Relaxed surfaces of CuVCr4S8 (Pmma)

Miller indices refer to the conventional cell with roughly a = 7.0 Å, b = 7.0 Å, c = 10.0 Å. A slab's termination, or an adsorbate's site, needn't be the most stable one. Unless it was free, the lattice is the bulk crystal's, which may come from another functional.

A (001) slab (16 Cr, 4 Cu, 32 S and 4 V atoms, net moment 56 μB), relaxed in r2SCAN:
56
Lattice="7.0673 0 0 0 7.0456 0 0 0 34.6096" pbc="T T F"
S 5.238 1.809 7.177
S 5.238 5.237 7.177
Cr 5.237 0 8.492
V 5.237 3.523 8.478
S 0.07 0 9.818
S 3.337 0 9.818
S 0.08 3.523 9.845
S 3.327 3.523 9.845
Cr 1.703 1.728 9.961
Cr 1.703 5.317 9.961
Cu 5.237 0 11.185
S 1.703 1.885 12.279
Cr 3.47 3.523 12.309
Cr 7.004 3.523 12.309
S 1.703 5.161 12.279
S 5.237 1.895 12.41
S 5.237 5.151 12.41
Cu 1.703 0 13.564
S 3.599 3.523 14.718
S 6.875 3.523 14.718
Cr 5.237 1.717 14.776
Cr 5.237 5.329 14.776
S 3.587 0 14.891
S 6.887 0 14.891
V 1.703 3.523 16.027
S 5.237 1.646 17.224
S 5.237 5.4 17.224
Cr 3.47 0 17.305
Cr 7.004 0 17.305
S 1.703 1.646 17.385
S 1.703 5.4 17.385
V 5.237 3.523 18.583
S 0.053 0 19.719
S 3.353 0 19.719
Cr 1.703 1.717 19.833
Cr 1.703 5.329 19.833
S 0.065 3.523 19.892
S 3.341 3.523 19.892
Cu 5.237 0 21.045
S 1.703 1.895 22.2
S 1.703 5.151 22.2
S 5.237 1.885 22.331
Cr 3.47 3.523 22.3
Cr 7.004 3.523 22.3
S 5.237 5.161 22.331
Cu 1.703 0 23.425
Cr 5.237 1.728 24.649
Cr 5.237 5.317 24.649
S 3.603 0 24.792
S 6.871 0 24.792
S 3.613 3.523 24.764
S 6.861 3.523 24.765
Cr 1.704 0 26.118
V 1.704 3.523 26.132
S 1.704 1.809 27.432
S 1.704 5.237 27.432

A (111) slab (24 Cr, 6 Cu, 48 S and 6 V atoms, net moment 84 μB), relaxed in r2SCAN with the first 30 atoms held:
84
Lattice="9.9793 0 0 5.005 11.1285 0 0 0 27.4864" pbc="T T F"
S 7.536 0.004 11.286
Cu 11.2 3.875 11.74
S 5.056 2.314 12.245
S 7.558 7.725 12.168
S 9.869 2.091 12.329
Cr 7.492 2.216 12.346
Cr 9.994 7.702 12.307
S 12.372 7.791 12.398
V 3.708 0.564 12.871
S 7.373 4.386 13.302
Cr 4.959 4.417 13.408
S 10.039 9.875 13.447
Cr 12.451 9.981 13.408
S 4.884 10.088 13.368
S 2.545 4.448 13.513
V 6.21 8.27 13.945
S 7.526 1.043 14.418
Cr 9.903 1.132 14.508
Cr 12.405 6.618 14.469
S 10.028 6.743 14.486
S 2.36 1.109 14.647
S 4.862 6.52 14.57
Cu 8.697 4.959 15.075
S 12.361 8.83 15.529
Cr 2.457 3.298 15.638
S 4.871 3.401 15.599
Cr 9.949 8.863 15.638
S 10.022 3.195 15.676
S 7.536 8.895 15.746
Cu 6.195 1.637 16.2
S 7.787 0.126 7.566
S 4.563 4.214 7.756
S 9.968 4.357 7.806
S 7.241 10.096 7.92
Cr 4.928 10.336 8.117
Cr 2.331 4.527 8.216
V 8.565 2.474 8.3
S 12.255 6.679 8.802
Cu 5.613 5.746 8.883
S 4.838 1.098 9.013
S 7.57 6.722 8.981
Cr 2.555 0.988 9.128
Cr 9.961 6.46 9.089
S 10.199 1.172 9.22
V 11.381 10.613 9.303
Cr 4.935 3.27 9.978
S 9.918 8.738 9.998
Cr 7.454 8.856 9.983
S 5.013 8.994 10.002
S 2.563 3.211 10.051
S 7.37 3.307 10.151
Cu 3.651 7.199 10.548
S 5.024 5.431 11.162
Cr 7.465 5.512 11.171
S 9.857 5.601 11.213
S 7.368 10.974 11.171
Cr 14.945 11.105 11.241
S 2.53 5.494 16.643
S 0.051 0.114 16.75
Cr 4.987 5.473 16.726
S 9.879 11.002 16.731
S 7.364 5.642 16.791
Cr 7.491 11.1 16.824
V 13.685 9.467 17.306
S 2.362 2.15 17.79
S 7.532 2.396 17.813
S 5.052 7.674 17.837
Cr 7.477 7.79 17.933
S 9.898 7.866 17.874
Cr 9.917 2.268 17.95
V 11.273 6.067 18.543
Cr 7.467 4.587 18.823
S 5.098 4.418 18.888
S 7.663 9.97 18.907
Cr 10.018 10.109 18.852
S 9.816 4.413 19
Cu 4.146 2.395 19.075
S 12.386 9.786 19.133
Cr 7.507 0.887 19.459
Cr 4.851 6.495 19.815
S 7.203 6.616 20.014
S 5.327 0.912 20.182
S 9.428 1.396 20.204
S 12.587 6.485 20.267
